Relaxed structures: Fddd RuAl2(111) on P3221 SiO2(01-11)

3 cells of RuAl2(111) on 2 of SiO2(01-11), with [2-1-1] along [1-213]; the film is strained by +4.0% and −4.3% in the plane and −0.2% along its normal. The learned potential PET-MAD placed the film on the substrate, for up to three pairs of terminations. DFT then relaxed up to 6 Å on each side of the interface, with the rest of the substrate held and the rest of the film rigid, and the same atoms of each slab alone.

The interface (72 Al, 72 O, 36 Ru and 36 Si atoms), relaxed in r2SCAN+rVV10:
216
Lattice="-2.437 6.8404 0 -9.748 0 0 0 0 56" pbc="T T F"
O -11.077 5.478 7.357
O -6.203 5.478 7.357
O -7.939 3.472 8.156
O -3.066 3.472 8.156
Si -7.017 4.816 8.471
Si -2.143 4.816 8.471
O -9.861 1.616 8.621
O -4.987 1.616 8.621
Si -8.438 2.265 9.041
Si -3.564 2.265 9.041
O -7.445 0.99 9.17
O -2.571 0.99 9.17
Si -5.941 0.562 9.326
Si -1.067 0.562 9.326
O -8.102 5.864 9.26
O -3.228 5.864 9.26
O -11.042 4.306 9.829
O -6.168 4.306 9.829
O -8.648 2.708 10.602
O -3.774 2.708 10.602
O -5.596 0.84 11.272
O -0.722 0.84 11.272
Si -11.028 4.703 11.36
Si -6.154 4.703 11.36
O -10.036 5.973 11.644
O -5.162 5.973 11.644
Si -9.575 2.236 11.794
Si -4.701 2.236 11.794
O -7.569 5.136 11.995
O -2.695 5.136 11.995
O -10.605 3.386 12.223
O -5.731 3.386 12.223
Si -8.588 6.329 12.214
Si -3.714 6.329 12.214
O -8.641 1.922 13.05
O -3.767 1.922 13.05
O -8.641 6.646 13.79
O -3.767 6.646 13.79
Si -8.616 2.183 14.645
Si -3.742 2.183 14.645
O -10.51 5.115 14.793
O -5.636 5.115 14.793
O -7.656 3.445 14.966
O -2.782 3.445 14.966
Si -9.575 6.402 15.081
Si -4.701 6.402 15.081
O -10.093 2.519 15.196
O -5.219 2.519 15.196
O -8.073 0.849 15.368
O -3.199 0.849 15.368
Si -11.053 3.78 15.516
Si -6.179 3.78 15.516
O -8.641 6.158 16.371
O -3.767 6.158 16.371
O -11.078 4.042 17.112
O -6.204 4.042 17.112
Si -8.616 6.419 17.967
Si -3.742 6.419 17.967
O -8.073 2.51 18.115
O -3.199 2.51 18.115
O -5.219 0.84 18.287
O -0.345 0.84 18.287
Si -7.138 3.797 18.402
Si -2.264 3.797 18.402
O -10.093 6.755 18.517
O -5.219 6.755 18.517
O -8.073 5.085 18.689
O -3.199 5.085 18.689
Si -8.616 1.176 18.838
Si -3.742 1.176 18.838
O -6.204 3.553 19.693
O -1.33 3.553 19.693
O -8.641 1.437 20.433
O -3.767 1.437 20.433
Si -10.921 3.922 21.239
Si -6.129 3.91 21.28
O -9.953 5.218 21.337
O -0.708 0.078 21.522
O -5.114 5.154 21.538
O -2.656 4.263 21.743
Si -9.452 1.317 21.824
Si -4.623 1.326 21.813
O -7.569 4.259 21.916
O -5.624 2.565 21.975
O -7.952 6.826 21.951
O -10.297 2.679 22.053
Si -3.628 5.493 22.089
Si -8.647 5.41 22.277
O -3.556 1.442 23.003
O -8.462 1.1 23.103
O -3.531 5.649 23.68
O -9.216 5.223 23.778
Si -3.16 1.163 24.518
Si -8.084 1.26 24.684
O -5.225 3.941 24.704
O -1.671 1.697 24.753
O -5.763 6.432 24.832
Si -4.53 5.376 24.9
O -6.589 1.776 24.997
Si -9.804 5.215 25.286
O -10.783 6.586 25.395
O -9.047 2.256 25.479
O -4.136 1.862 25.648
O -10.785 4 25.787
Si -5.593 2.843 25.874
Si -0.863 2.273 26.096
O -3.679 5.653 26.241
O -8.541 5.347 26.252
Al -11.992 6.478 27.173
Al -3.687 1.833 27.43
Al -7.774 4.256 27.372
Al -4.816 5.907 27.836
Al -6.795 1.477 28.214
Ru -5.6 3.532 28.186
Al -10.841 3.903 28.209
Ru -1.401 1.445 28.265
Ru -9.591 5.974 28.543
Ru -8.628 3.269 29.441
Ru -2.914 5.535 29.445
Ru -4.613 0.991 29.501
Al -8.824 0.762 29.563
Al -3.111 3.04 29.627
Al -7.089 5.352 29.593
Al -2.328 0.292 30.476
Al -6.367 2.602 30.578
Al -10.431 4.876 30.624
Al -6.484 0.055 30.881
Al -10.509 2.325 30.872
Al -4.797 4.622 30.891
Al -3.971 1.926 31.815
Al -8.046 4.218 31.789
Al -2.383 6.513 31.8
Ru -8.256 1.729 32.108
Ru -2.565 4.01 32.108
Ru -6.616 6.281 32.089
Ru -1.662 1.265 33.041
Ru -5.724 3.545 33.041
Ru -9.785 5.825 33.041
Al -5.928 1.063 33.301
Al -9.99 3.344 33.301
Al -4.304 5.624 33.301
Al -9.137 0.627 34.236
Al -3.45 2.907 34.236
Al -7.512 5.188 34.236
Al -3.555 0.38 34.55
Al -7.616 2.66 34.55
Al -1.93 4.94 34.55
Al -1.082 2.222 35.487
Al -5.144 4.502 35.487
Al -9.205 6.782 35.487
Ru -5.346 2.018 35.745
Ru -9.408 4.298 35.745
Ru -3.722 6.578 35.745
Ru -8.508 1.556 36.708
Ru -2.822 3.837 36.708
Ru -6.884 6.117 36.708
Al -3.027 1.355 36.967
Al -7.088 3.635 36.967
Al -11.15 5.915 36.967
Al -6.235 0.919 37.902
Al -10.297 3.199 37.902
Al -4.611 5.479 37.902
Al -0.653 0.671 38.217
Al -4.715 2.952 38.217
Al -8.777 5.232 38.217
Al -3.867 0.233 39.153
Al -7.928 2.513 39.153
Al -2.242 4.793 39.153
Ru -8.131 0.03 39.411
Ru -2.445 2.31 39.411
Ru -6.506 4.59 39.411
Ru -5.607 1.848 40.374
Ru -9.668 4.128 40.374
Ru -3.982 6.409 40.374
Al -9.873 1.647 40.633
Al -4.187 3.927 40.633
Al -8.248 6.207 40.633
Al -3.334 1.211 41.569
Al -7.395 3.491 41.569
Al -11.457 5.771 41.569
Al -7.5 0.963 41.883
Al -1.813 3.243 41.883
Al -5.875 5.523 41.883
Al -0.965 0.525 42.82
Al -5.027 2.805 42.82
Al -9.088 5.085 42.82
Ru -5.229 0.321 43.078
Ru -9.291 2.602 43.078
Ru -3.605 4.882 43.078
Ru -2.718 2.162 44.006
Ru -6.78 4.442 44.006
Ru -10.841 6.722 44.006
Al -6.979 1.962 44.307
Al -11.04 4.242 44.307
Al -5.354 6.522 44.307
Al -10.213 1.568 45.238
Al -4.527 3.848 45.238
Al -8.589 6.128 45.238
Al -4.604 1.315 45.582
Al -8.666 3.596 45.582
Al -2.98 5.876 45.582
Al -7.93 0.819 46.444
Al -2.243 3.099 46.444
Al -6.305 5.379 46.444
Ru -2.353 0.633 46.659
Ru -6.415 2.913 46.659
Ru -10.477 5.194 46.659
Ru -5.417 0.214 47.689
Ru -9.479 2.494 47.689
Ru -3.793 4.775 47.689
Al -0.219 0.095 48.119
Al -4.28 2.375 48.119
Al -8.342 4.655 48.119
Al -7.285 1.7 48.71
Al -1.598 3.981 48.71
Al -5.66 6.261 48.71

The strained slab of Fddd RuAl2(111) alone (72 Al and 36 Ru atoms), relaxed in r2SCAN+rVV10:
108
Lattice="-2.437 6.8404 0 -9.748 0 0 0 0 34.56" pbc="T T F"
Al -9.267 0.005 6.598
Al -3.58 2.285 6.598
Al -7.642 4.565 6.598
Al -6.62 1.578 7.206
Al -10.682 3.858 7.206
Al -4.995 6.138 7.206
Ru -1.396 1.448 7.658
Ru -5.458 3.728 7.658
Ru -9.52 6.008 7.658
Ru -4.495 1.044 8.644
Ru -8.557 3.324 8.644
Ru -2.87 5.604 8.644
Al -8.624 0.845 8.892
Al -2.938 3.125 8.892
Al -7 5.405 8.892
Al -2.27 0.322 9.745
Al -6.331 2.602 9.745
Al -10.393 4.882 9.745
Al -6.367 0.058 10.099
Al -10.428 2.338 10.099
Al -4.742 4.618 10.099
Al -3.936 1.957 11.018
Al -7.997 4.238 11.018
Al -12.059 6.518 11.018
Ru -8.185 1.751 11.321
Ru -2.499 4.032 11.321
Ru -6.56 6.312 11.321
Ru -1.603 1.284 12.263
Ru -5.665 3.564 12.263
Ru -9.726 5.844 12.263
Al -5.869 1.083 12.522
Al -9.931 3.363 12.522
Al -4.245 5.643 12.522
Al -9.078 0.646 13.458
Al -3.392 2.927 13.458
Al -7.453 5.207 13.458
Al -3.496 0.399 13.772
Al -7.558 2.679 13.772
Al -1.871 4.959 13.772
Al -1.023 2.241 14.709
Al -5.085 4.521 14.709
Al -9.146 6.801 14.709
Ru -5.287 2.037 14.967
Ru -9.349 4.317 14.967
Ru -3.663 6.598 14.967
Ru -8.45 1.576 15.93
Ru -2.763 3.856 15.93
Ru -6.825 6.136 15.93
Al -2.968 1.375 16.189
Al -7.029 3.655 16.189
Al -11.091 5.935 16.189
Al -6.176 0.938 17.124
Al -10.238 3.218 17.124
Al -4.552 5.499 17.124
Al -0.594 0.691 17.438
Al -4.656 2.971 17.438
Al -8.718 5.251 17.438
Al -3.808 0.253 18.375
Al -7.869 2.533 18.375
Al -2.183 4.813 18.375
Ru -8.072 0.049 18.633
Ru -2.386 2.329 18.633
Ru -6.447 4.609 18.633
Ru -5.548 1.868 19.596
Ru -9.61 4.148 19.596
Ru -3.923 6.428 19.596
Al -9.814 1.666 19.855
Al -4.128 3.946 19.855
Al -8.19 6.227 19.855
Al -3.275 1.23 20.79
Al -7.336 3.51 20.79
Al -11.398 5.79 20.79
Al -7.441 0.983 21.105
Al -1.754 3.263 21.105
Al -5.816 5.543 21.105
Al -0.906 0.544 22.041
Al -4.968 2.825 22.041
Al -9.029 5.105 22.041
Ru -5.17 0.341 22.3
Ru -9.232 2.621 22.3
Ru -3.546 4.901 22.3
Ru -2.659 2.181 23.228
Ru -6.721 4.461 23.228
Ru -10.783 6.741 23.228
Al -6.92 1.981 23.529
Al -10.982 4.261 23.529
Al -5.295 6.541 23.529
Al -10.154 1.587 24.46
Al -4.468 3.867 24.46
Al -8.53 6.147 24.46
Al -4.545 1.335 24.803
Al -8.607 3.615 24.803
Al -2.921 5.895 24.803
Al -7.871 0.839 25.665
Al -2.184 3.119 25.665
Al -6.246 5.399 25.665
Ru -2.294 0.653 25.881
Ru -6.356 2.933 25.881
Ru -10.418 5.213 25.881
Ru -5.359 0.234 26.911
Ru -9.42 2.514 26.911
Ru -3.734 4.794 26.911
Al -0.16 0.114 27.341
Al -4.221 2.394 27.341
Al -8.283 4.674 27.341
Al -7.226 1.72 27.932
Al -1.54 4 27.932
Al -5.601 6.28 27.932
